Relaxed structures: AuSn with Pd on 4 of 10 Au sites and Pb on 2 of 10 Sn sites

The cell and atoms relaxed within their starting symmetry. The learned potential PET-MAD chose the sites of any additives.

The crystal (Au6Pb2Pd4Sn8), relaxed in r2SCAN:
20
Lattice="7.0742 0.0072 -0.1436 0.0077 7.3573 0.0087 -0.5329 -3.6691 8.4962" pbc="T T T"
Au 3.636 3.725 0.06
Pd 0.079 7.279 0.112
Sn 6.086 2.379 0.68
Sn 2.392 1.257 0.79
Au 4.848 -0.032 1.613
Pd 1.312 3.664 1.678
Sn 0.255 6.096 2.55
Sn 3.608 4.943 2.597
Pd 2.55 0.088 3.238
Au 6.086 3.66 3.168
Sn 4.906 1.258 4.114
Sn 1.543 2.497 4.15
Au 0.329 0.132 5.019
Pd 3.895 3.605 4.989
Pb 6.302 -2.508 5.842
Pb 2.798 -1.21 5.814
Au 5.272 0.11 6.715
Au 1.737 3.591 6.794
Sn 4.22 2.545 7.547
Sn 0.636 1.218 7.722
